Relaxed structures from a DFT study of C2H6 adsorbed on Mo(110)

They can include metastable forms and reference structures, such as a clean host or a free molecule. Learned potentials proposed many of the starting structures, and made any amorphous part.

A slab (C2H6Mo64), relaxed in rev-vdW-DF2 with the first 32 atoms held:
72
Lattice="10.9074 0 0 -3.6358 10.2836 0 0 0 25" pbc="T T F"
Mo 0 0 6
Mo 2.727 0 6
Mo 5.454 0 6
Mo 8.181 0 6
Mo -0.909 2.571 6
Mo 1.818 2.571 6
Mo 4.545 2.571 6
Mo 7.272 2.571 6
Mo -1.818 5.142 6
Mo 0.909 5.142 6
Mo 3.636 5.142 6
Mo 6.363 5.142 6
Mo -2.727 7.713 6
Mo 0 7.713 6
Mo 2.727 7.713 6
Mo 5.454 7.713 6
Mo 0.909 1.285 8.226
Mo 3.636 1.285 8.226
Mo 6.363 1.285 8.226
Mo 9.089 1.285 8.226
Mo 0 3.856 8.226
Mo 2.727 3.856 8.226
Mo 5.454 3.856 8.226
Mo 8.181 3.856 8.226
Mo -0.909 6.427 8.226
Mo 1.818 6.427 8.226
Mo 4.545 6.427 8.226
Mo 7.272 6.427 8.226
Mo -1.818 8.998 8.226
Mo 0.909 8.998 8.226
Mo 3.636 8.998 8.226
Mo 6.363 8.998 8.226
Mo 2.728 0.002 10.467
Mo 5.452 0.001 10.464
Mo 8.181 -0.001 10.46
Mo 10.906 0.001 10.463
Mo -0.909 2.571 10.461
Mo 1.82 2.569 10.464
Mo 4.543 2.57 10.465
Mo 7.274 2.571 10.462
Mo -1.818 5.142 10.463
Mo 0.908 5.142 10.461
Mo 3.635 5.143 10.463
Mo 6.361 5.139 10.467
Mo -2.725 7.715 10.466
Mo 0.001 7.712 10.463
Mo 2.727 7.713 10.461
Mo 5.453 7.713 10.463
Mo 0.899 1.284 12.59
Mo 3.635 1.287 12.631
Mo 6.377 1.285 12.585
Mo 9.09 1.286 12.602
Mo -0.001 3.857 12.6
Mo 2.724 3.868 12.587
Mo 5.456 3.862 12.597
Mo 8.184 3.856 12.598
Mo -0.908 6.425 12.599
Mo 1.817 6.428 12.602
Mo 4.544 6.43 12.599
Mo 7.271 6.427 12.602
Mo -1.823 8.993 12.598
Mo 0.912 8.988 12.59
Mo 3.637 8.997 12.601
Mo 6.361 8.998 12.599
H 4.049 1.007 14.923
H 2.786 2.077 15.633
H 5.022 3.268 15.627
C 3.719 1.538 15.853
C 4.82 2.462 16.352
H 5.762 1.918 16.513
H 3.486 0.731 16.564
H 4.535 2.938 17.302

A slab (C2H6Mo64), relaxed in rev-vdW-DF2 with the first 32 atoms held:
72
Lattice="10.9074 0 0 -3.6358 10.2836 0 0 0 25" pbc="T T F"
Mo 0 0 6
Mo 2.727 0 6
Mo 5.454 0 6
Mo 8.181 0 6
Mo -0.909 2.571 6
Mo 1.818 2.571 6
Mo 4.545 2.571 6
Mo 7.272 2.571 6
Mo -1.818 5.142 6
Mo 0.909 5.142 6
Mo 3.636 5.142 6
Mo 6.363 5.142 6
Mo -2.727 7.713 6
Mo 0 7.713 6
Mo 2.727 7.713 6
Mo 5.454 7.713 6
Mo 0.909 1.285 8.226
Mo 3.636 1.285 8.226
Mo 6.363 1.285 8.226
Mo 9.089 1.285 8.226
Mo 0 3.856 8.226
Mo 2.727 3.856 8.226
Mo 5.454 3.856 8.226
Mo 8.181 3.856 8.226
Mo -0.909 6.427 8.226
Mo 1.818 6.427 8.226
Mo 4.545 6.427 8.226
Mo 7.272 6.427 8.226
Mo -1.818 8.998 8.226
Mo 0.909 8.998 8.226
Mo 3.636 8.998 8.226
Mo 6.363 8.998 8.226
Mo 0.001 0.002 10.465
Mo 2.729 0.001 10.465
Mo 8.181 0.001 10.462
Mo -0.91 2.571 10.462
Mo 1.817 2.572 10.465
Mo 4.546 2.573 10.466
Mo 7.271 2.572 10.462
Mo -1.817 5.142 10.462
Mo 0.909 5.142 10.462
Mo 3.636 5.14 10.466
Mo 6.363 5.141 10.465
Mo 0 7.713 10.462
Mo 2.726 7.714 10.461
Mo 5.452 7.713 10.465
Mo 8.179 7.711 10.465
Mo 1.819 10.283 10.461
Mo 0.906 1.283 12.598
Mo 3.634 1.274 12.589
Mo 6.364 1.278 12.595
Mo 9.089 1.285 12.599
Mo -0.006 3.856 12.598
Mo 2.715 3.859 12.605
Mo 5.464 3.853 12.612
Mo 8.189 3.858 12.595
Mo -0.907 6.427 12.599
Mo 1.817 6.433 12.597
Mo 4.545 6.44 12.587
Mo 7.275 6.431 12.597
Mo -1.818 8.998 12.601
Mo 0.911 8.995 12.6
Mo 3.634 9.001 12.601
Mo 6.363 9 12.6
H 5.382 3.574 15.049
H 2.859 4.097 15.157
H 5.06 5.142 15.849
C 4.902 4.057 15.933
H 3.271 2.606 16.042
C 3.428 3.694 16.023
H 5.469 3.693 16.803
H 2.958 4.126 16.919

A slab (C2H6Mo64), relaxed in rev-vdW-DF2 with the first 32 atoms held:
72
Lattice="10.9074 0 0 -3.6358 10.2836 0 0 0 25" pbc="T T F"
Mo 0 0 6
Mo 2.727 0 6
Mo 5.454 0 6
Mo 8.181 0 6
Mo -0.909 2.571 6
Mo 1.818 2.571 6
Mo 4.545 2.571 6
Mo 7.272 2.571 6
Mo -1.818 5.142 6
Mo 0.909 5.142 6
Mo 3.636 5.142 6
Mo 6.363 5.142 6
Mo -2.727 7.713 6
Mo 0 7.713 6
Mo 2.727 7.713 6
Mo 5.454 7.713 6
Mo 0.909 1.285 8.226
Mo 3.636 1.285 8.226
Mo 6.363 1.285 8.226
Mo 9.089 1.285 8.226
Mo 0 3.856 8.226
Mo 2.727 3.856 8.226
Mo 5.454 3.856 8.226
Mo 8.181 3.856 8.226
Mo -0.909 6.427 8.226
Mo 1.818 6.427 8.226
Mo 4.545 6.427 8.226
Mo 7.272 6.427 8.226
Mo -1.818 8.998 8.226
Mo 0.909 8.998 8.226
Mo 3.636 8.998 8.226
Mo 6.363 8.998 8.226
Mo 0 -0.001 10.46
Mo 2.725 0.001 10.463
Mo 5.455 0.002 10.467
Mo 8.178 0.001 10.464
Mo -0.907 2.571 10.463
Mo 1.818 2.571 10.461
Mo 4.547 2.569 10.464
Mo 7.27 2.57 10.466
Mo 0.909 5.142 10.463
Mo 3.635 5.142 10.46
Mo 6.362 5.144 10.462
Mo 9.087 5.139 10.467
Mo -2.727 7.713 10.463
Mo 0.002 7.715 10.466
Mo 2.728 7.712 10.463
Mo 5.454 7.713 10.461
Mo 0.909 1.286 12.602
Mo 3.625 1.284 12.589
Mo 6.363 1.287 12.633
Mo 9.103 1.286 12.585
Mo 0.003 3.856 12.598
Mo 2.726 3.857 12.6
Mo 5.451 3.869 12.586
Mo 8.183 3.862 12.597
Mo -0.909 6.427 12.602
Mo 1.819 6.425 12.599
Mo 4.544 6.428 12.602
Mo 7.271 6.43 12.599
Mo -1.82 8.998 12.599
Mo 0.904 8.993 12.597
Mo 3.639 8.987 12.589
Mo 6.364 8.998 12.601
H 6.849 1.057 14.899
H 5.362 1.828 15.573
H 7.301 3.458 15.658
C 6.38 1.491 15.82
C 7.245 2.616 16.369
H 6.297 0.639 16.512
H 8.274 2.277 16.561
H 6.834 3.007 17.311

A slab (C2H6Mo64), relaxed in rev-vdW-DF2 with the first 32 atoms held:
72
Lattice="10.9074 0 0 -3.6358 10.2836 0 0 0 25" pbc="T T F"
Mo 0 0 6
Mo 2.727 0 6
Mo 5.454 0 6
Mo 8.181 0 6
Mo -0.909 2.571 6
Mo 1.818 2.571 6
Mo 4.545 2.571 6
Mo 7.272 2.571 6
Mo -1.818 5.142 6
Mo 0.909 5.142 6
Mo 3.636 5.142 6
Mo 6.363 5.142 6
Mo -2.727 7.713 6
Mo 0 7.713 6
Mo 2.727 7.713 6
Mo 5.454 7.713 6
Mo 0.909 1.285 8.226
Mo 3.636 1.285 8.226
Mo 6.363 1.285 8.226
Mo 9.089 1.285 8.226
Mo 0 3.856 8.226
Mo 2.727 3.856 8.226
Mo 5.454 3.856 8.226
Mo 8.181 3.856 8.226
Mo -0.909 6.427 8.226
Mo 1.818 6.427 8.226
Mo 4.545 6.427 8.226
Mo 7.272 6.427 8.226
Mo -1.818 8.998 8.226
Mo 0.909 8.998 8.226
Mo 3.636 8.998 8.226
Mo 6.363 8.998 8.226
Mo 0 0 10.462
Mo 2.725 0 10.465
Mo 8.181 0 10.462
Mo -0.908 2.57 10.462
Mo 1.817 2.572 10.462
Mo 4.543 2.569 10.465
Mo 7.273 2.573 10.465
Mo -1.816 5.142 10.465
Mo 0.908 5.142 10.462
Mo 3.635 5.142 10.462
Mo 6.363 5.144 10.465
Mo -2.725 7.713 10.466
Mo -0.002 7.712 10.466
Mo 2.728 7.712 10.461
Mo 5.452 7.713 10.461
Mo 1.818 10.282 10.465
Mo 0.907 1.292 12.597
Mo 3.638 1.289 12.598
Mo 6.363 1.286 12.601
Mo 9.09 1.284 12.599
Mo 0.002 3.849 12.596
Mo 2.727 3.857 12.599
Mo 5.453 3.856 12.601
Mo 8.178 3.852 12.598
Mo -0.903 6.419 12.611
Mo 1.825 6.429 12.596
Mo 4.541 6.428 12.601
Mo 7.261 6.423 12.588
Mo -1.824 9.008 12.607
Mo 0.919 9.003 12.589
Mo 3.639 8.998 12.6
Mo 6.356 8.997 12.597
H -0.682 6.599 15.079
H -2.016 8.803 15.139
H -2.257 6.4 15.897
C -1.287 6.913 15.96
C -1.438 8.425 16.012
H -0.465 8.939 16.011
H -0.748 6.525 16.838
H -1.997 8.748 16.903

A slab (C2H6Mo64), relaxed in rev-vdW-DF2 with the first 32 atoms held:
72
Lattice="10.9074 0 0 -3.6358 10.2836 0 0 0 25" pbc="T T F"
Mo 0 0 6
Mo 2.727 0 6
Mo 5.454 0 6
Mo 8.181 0 6
Mo -0.909 2.571 6
Mo 1.818 2.571 6
Mo 4.545 2.571 6
Mo 7.272 2.571 6
Mo -1.818 5.142 6
Mo 0.909 5.142 6
Mo 3.636 5.142 6
Mo 6.363 5.142 6
Mo -2.727 7.713 6
Mo 0 7.713 6
Mo 2.727 7.713 6
Mo 5.454 7.713 6
Mo 0.909 1.285 8.226
Mo 3.636 1.285 8.226
Mo 6.363 1.285 8.226
Mo 9.089 1.285 8.226
Mo 0 3.856 8.226
Mo 2.727 3.856 8.226
Mo 5.454 3.856 8.226
Mo 8.181 3.856 8.226
Mo -0.909 6.427 8.226
Mo 1.818 6.427 8.226
Mo 4.545 6.427 8.226
Mo 7.272 6.427 8.226
Mo -1.818 8.998 8.226
Mo 0.909 8.998 8.226
Mo 3.636 8.998 8.226
Mo 6.363 8.998 8.226
Mo -0.001 0.002 10.466
Mo 2.726 0 10.462
Mo 5.452 0 10.462
Mo 8.18 0.001 10.466
Mo 1.819 2.57 10.465
Mo 4.546 2.571 10.462
Mo 7.272 2.57 10.463
Mo 9.997 2.569 10.466
Mo -1.819 5.143 10.461
Mo 0.907 5.14 10.465
Mo 3.635 5.14 10.465
Mo 6.362 5.141 10.462
Mo -2.726 7.712 10.461
Mo 0 7.713 10.462
Mo 2.728 7.715 10.466
Mo 5.455 7.713 10.464
Mo 0.92 1.284 12.602
Mo 3.641 1.286 12.598
Mo 6.354 1.284 12.595
Mo 9.081 1.289 12.616
Mo 0.002 3.867 12.59
Mo 2.729 3.859 12.598
Mo 5.454 3.857 12.6
Mo 8.179 3.865 12.594
Mo -0.911 6.431 12.6
Mo 1.818 6.428 12.601
Mo 4.544 6.426 12.6
Mo 7.273 6.425 12.601
Mo -1.817 8.994 12.598
Mo 0.907 8.998 12.599
Mo 3.633 8.994 12.597
Mo 6.363 8.986 12.588
H 9.129 1.604 15.027
H 0.734 1.08 15.229
H 9.414 0.02 15.811
C 9.57 1.103 15.921
C 0.132 1.462 16.079
H 0.287 2.549 16.129
H 8.965 1.452 16.771
H 0.562 1.011 16.986
